Relaxed surfaces of SmNi2Si2 (I4/mmm)

Miller indices refer to the conventional cell with roughly a = 4.0 Å, c = 9.5 Å. A slab's termination, or an adsorbate's site, needn't be the most stable one. Unless it was free, the lattice is the bulk crystal's, which may come from another functional.

A (103) slab (12 Ni, 12 Si and 6 Sm atoms), relaxed in PBEsol:
30
Lattice="3.9694 0 0 -1.9847 7.6167 0 0 0 29.0751" pbc="T T F"
Ni 1.984 1.375 8.059
Si 0 6.773 8.139
Sm 1.984 4.556 8.39
Si -0.001 2.261 8.543
Ni 1.984 7.561 8.926
Ni 0 5.974 10.255
Si -0.001 3.71 10.535
Sm 1.984 1.422 10.841
Si 1.984 6.712 11.091
Ni 1.984 4.434 11.433
Ni 0 2.894 12.691
Si 0 0.626 13.013
Sm 0 5.915 13.301
Si 1.985 3.612 13.581
Ni 1.985 1.337 13.928
Ni 1.985 7.41 15.147
Si 1.985 5.134 15.494
Sm 0 2.832 15.774
Si 1.985 0.504 16.062
Ni 0 5.853 16.385
Ni 1.985 4.313 17.642
Si 1.985 2.034 17.984
Sm 1.985 7.324 18.234
Si 0.001 5.036 18.54
Ni 0 2.773 18.82
Ni 1.985 1.186 20.149
Si 0.001 6.485 20.532
Sm 1.985 4.191 20.685
Si 0 1.974 20.936
Ni 1.985 7.372 21.016

A (001) slab (6 Ni, 6 Si and 3 Sm atoms), relaxed in PBEsol with the first 5 atoms held:
15
Lattice="3.9694 0 0 0 3.9694 0 0 0 28.4832" pbc="T T F"
Sm 1.985 1.985 12.48
Si 0 0 13.707
Ni 1.985 0 14.855
Ni 0 1.985 14.855
Si 1.985 1.985 16.003
Sm 0 0 7.961
Si 1.985 1.985 8.941
Ni 1.985 0 10.1
Ni 0 1.985 10.1
Si 0 0 11.277
Sm 0 0 17.184
Si 1.985 1.985 18.458
Ni 1.985 0 19.598
Ni 0 1.985 19.598
Si 0 0 20.598

A (104) slab (22 Ni, 22 Si and 11 Sm atoms), relaxed in PBEsol with the first 20 atoms held:
55
Lattice="3.9694 0 0 0 18.5026 0 0 0 26.6694" pbc="T T F"
Ni 1.985 3.658 11.806
Si 1.985 5.951 11.772
Sm 0 8.284 11.806
Si 1.985 10.617 11.84
Ni 1.985 12.91 11.806
Ni 0 1.955 12.825
Ni 0 11.207 12.825
Si 0 13.499 12.791
Sm 1.985 15.832 12.825
Si 0 18.165 12.859
Ni 1.985 0.252 13.844
Si 1.985 2.545 13.81
Sm 0 4.878 13.844
Ni 1.985 9.504 13.844
Si 1.985 7.211 13.878
Si 0 10.093 14.829
Ni 0 7.8 14.863
Sm 1.985 12.426 14.863
Si 0 14.759 14.897
Ni 0 17.052 14.863
Si 1.985 17.37 7.825
Sm 0 15.219 7.939
Ni 1.985 1.083 8.029
Si 0 1.899 8.622
Ni 0 18.056 8.705
Sm 1.985 4.18 8.813
Si 0 6.417 8.844
Ni 0 8.63 9.046
Ni 1.985 7.09 9.736
Si 1.985 9.432 9.662
Sm 0 11.719 9.83
Si 1.985 13.985 9.771
Ni 1.985 16.277 9.829
Sm 1.985 0.739 10.794
Si 0 3.056 10.802
Ni 0 5.338 10.832
Ni 0 14.604 10.792
Si 0 16.924 10.751
Sm 0 1.44 15.848
Ni 1.985 15.38 15.829
Si 1.985 3.786 15.916
Ni 1.985 6.082 15.913
Si 1.985 17.66 15.871
Ni 0 4.446 16.835
Si 0 6.703 16.845
Sm 1.985 8.97 16.847
Ni 0 13.617 16.934
Si 0 11.273 17.011
Ni 1.985 12.079 17.629
Si 1.985 14.294 17.809
Ni 1.985 2.653 17.924
Sm 0 16.532 17.866
Si 1.985 0.313 18.058
Ni 0 1.117 18.665
Si 0 3.3 18.702

A (105) slab (24 Ni, 24 Si and 12 Sm atoms), relaxed in PBEsol:
60
Lattice="3.9694 0 0 0 22.0034 0 0 0 25.7429" pbc="T T F"
Sm 0 0.088 7.936
Si 1.985 2.244 8.027
Si 0 13.249 8.172
Ni 1.985 4.432 8.438
Ni 0 15.421 8.417
Ni 0 2.844 8.978
Ni 1.985 13.819 9.019
Si 0 5.193 9.103
Si 1.985 16.151 9.116
Sm 1.985 7.454 9.497
Sm 0 18.428 9.49
Si 1.985 20.686 9.625
Si 0 9.711 9.765
Ni 1.985 0.961 9.914
Ni 0 11.962 9.946
Ni 1.985 10.255 10.72
Ni 0 21.204 10.718
Si 0 1.516 10.91
Si 1.985 12.529 10.92
Sm 1.985 3.836 11.147
Sm 0 14.871 11.214
Si 0 6.135 11.377
Si 1.985 17.14 11.378
Ni 0 8.399 11.626
Ni 1.985 19.44 11.561
Ni 1.985 6.634 12.425
Ni 0 17.651 12.413
Si 1.985 8.932 12.615
Si 0 19.938 12.631
Sm 1.985 0.243 12.824
Sm 0 11.28 12.919
Si 0 2.591 13.128
Si 1.985 13.589 13.111
Ni 0 4.889 13.318
Ni 1.985 15.876 13.33
Ni 1.985 3.124 14.117
Ni 0 14.087 14.182
Si 1.985 5.388 14.366
Si 0 16.387 14.365
Sm 1.985 18.656 14.529
Sm 0 7.687 14.596
Si 1.985 10.007 14.833
Si 0 20.998 14.823
Ni 0 1.268 15.023
Ni 1.985 12.322 15.025
Ni 0 10.562 15.829
Ni 1.985 21.564 15.797
Si 1.985 1.812 15.978
Si 0 12.841 16.117
Sm 0 4.07 16.246
Sm 1.985 15.099 16.253
Si 1.985 6.33 16.64
Si 0 17.375 16.626
Ni 0 19.708 16.724
Ni 1.985 8.679 16.765
Ni 0 7.091 17.305
Ni 1.985 18.105 17.326
Si 1.985 20.277 17.571
Si 0 9.279 17.716
Sm 1.985 11.435 17.807
